Relaxed crystal structures

Pb5TeO8 (P21/c), relaxed in HSE06:
{"group": "P2_1/c", "cell": {"a": 7.534, "b": 12.187, "c": 13.055, "beta": 123.99}, "sites": [["Pb", "4e", 0.0844, 0.1268, 0.26], ["Pb", "4e", 0.2205, 0.1573, 0.582], ["Pb", "4e", 0.2339, 0.6152, 0.6275], ["Pb", "4e", 0.2819, 0.1045, 0.9035], ["Pb", "4e", 0.3329, 0.6189, 0.9643], ["Te", "4e", 0.4251, 0.6105, 0.2804], ["O", "4e", 0.0772, 0.5477, 0.7143], ["O", "4e", 0.1314, 0.6194, 0.1531], ["O", "4e", 0.2802, 0.083, 0.0804], ["O", "4e", 0.3271, 0.0743, 0.4727], ["O", "4e", 0.3439, 0.5739, 0.3956], ["O", "4e", 0.4262, 0.0471, 0.7493], ["O", "4e", 0.4453, 0.7369, 0.8261], ["O", "4e", 0.4785, 0.1446, 0.322]]}

Ge(TeO3)2 (P21/c), relaxed in HSEsol:
{"group": "P2_1/c", "cell": {"a": 5.202, "b": 7.008, "c": 8.845, "beta": 124.51}, "sites": [["Ge", "2a", 0, 0, 0], ["Te", "4e", 0.3041, 0.1577, 0.7829], ["O", "4e", 0.1861, 0.0851, 0.2402], ["O", "4e", 0.2705, 0.7108, 0.5856], ["O", "4e", 0.2939, 0.1474, 0.9927]]}

SrTeO3 (P21/c), relaxed in HSE06:
{"group": "P2_1/c", "cell": {"a": 6.841, "b": 7.244, "c": 8.707, "beta": 126.23}, "sites": [["Sr", "4e", 0.1431, 0.1264, 0.3723], ["Te", "4e", 0.3673, 0.6666, 0.5999], ["O", "4e", 0.0906, 0.6855, 0.9826], ["O", "4e", 0.2183, 0.029, 0.9314], ["O", "4e", 0.397, 0.5847, 0.8152]]}

Mg3TeO6 (R-3), relaxed in HSE06:
{"group": "R-3", "cell": {"a": 8.591, "c": 10.32}, "sites": [["Mg", "18f", 0.0403, 0.2652, 0.2115], ["Te", "3a", 0, 0, 0], ["Te", "3b", 0, 0, 0.5], ["O", "18f", 0.025, 0.1852, 0.885], ["O", "18f", 0.0302, 0.2012, 0.4009]]}

CaTeO3 (P21), relaxed in HSE06:
{"group": "P2_1", "cell": {"a": 8.72, "b": 5.691, "c": 11.387, "beta": 110.18}, "sites": [["Ca", "2a", 0.0014, 0, 0.1311], ["Ca", "2a", 0.0196, 0.9306, 0.6181], ["Ca", "2a", 0.2987, 0.9823, 0.9514], ["Te", "2a", 0.2493, 0.4924, 0.1708], ["Te", "2a", 0.2968, 0.9058, 0.472], ["Te", "2a", 0.3255, 0.4224, 0.7564], ["O", "2a", 0.0772, 0.3913, 0.2178], ["O", "2a", 0.1576, 0.2269, 0.7619], ["O", "2a", 0.1516, 0.7249, 0.0528], ["O", "2a", 0.1679, 0.146, 0.4944], ["O", "2a", 0.1774, 0.6768, 0.5178], ["O", "2a", 0.206, 0.2583, 0.0489], ["O", "2a", 0.2334, 0.6903, 0.7993], ["O", "2a", 0.2286, 0.8697, 0.3007], ["O", "2a", 0.4683, 0.3164, 0.9105]]}

P2Te2O9 (Cc), relaxed in HSE06:
{"group": "Cc", "cell": {"a": 5.378, "b": 13.738, "c": 9.679, "beta": 103.11}, "sites": [["P", "4a", 0, 0.0967, 0], ["P", "4a", 0.0569, 0.1842, 0.5892], ["Te", "4a", 0.0234, 0.4677, 0.0544], ["Te", "4a", 0.2566, 0.2116, 0.2942], ["O", "4a", 0, 0.2018, 0.947], ["O", "4a", 0.0134, 0.195, 0.4272], ["O", "4a", 0.0383, 0.2819, 0.663], ["O", "4a", 0.0731, 0.0965, 0.1631], ["O", "4a", 0.1949, 0.0352, 0.9437], ["O", "4a", 0.2326, 0.4476, 0.4441], ["O", "4a", 0.3249, 0.1407, 0.6431], ["O", "4a", 0.3521, 0.383, 0.1254], ["O", "4a", 0.4695, 0.1094, 0.3861]]}

Na2TeO3 (P-3), relaxed in HSE06:
{"group": "P-3", "cell": {"a": 5.793, "c": 6.363}, "sites": [["Na", "1a", 0, 0, 0], ["Na", "1b", 0, 0, 0.5], ["Na", "2d", "1/3", "2/3", 0.6141], ["Te", "2d", "1/3", "2/3", 0.1311], ["O", "6g", 0.0733, 0.3633, 0.2655]]}

Rb2TeO3 (C2/m), relaxed in HSE06:
{"group": "C2/m", "cell": {"a": 11.767, "b": 6.505, "c": 7.583, "beta": 94.52}, "sites": [["Rb", "2a", 0, 0, 0], ["Rb", "2c", 0, 0, 0.5], ["Rb", "4i", 0.3162, 0, 0.3638], ["Te", "4i", 0.3348, 0, 0.8404], ["O", "4i", 0.1814, 0, 0.768], ["O", "8j", 0.1149, 0.2795, 0.2862]]}
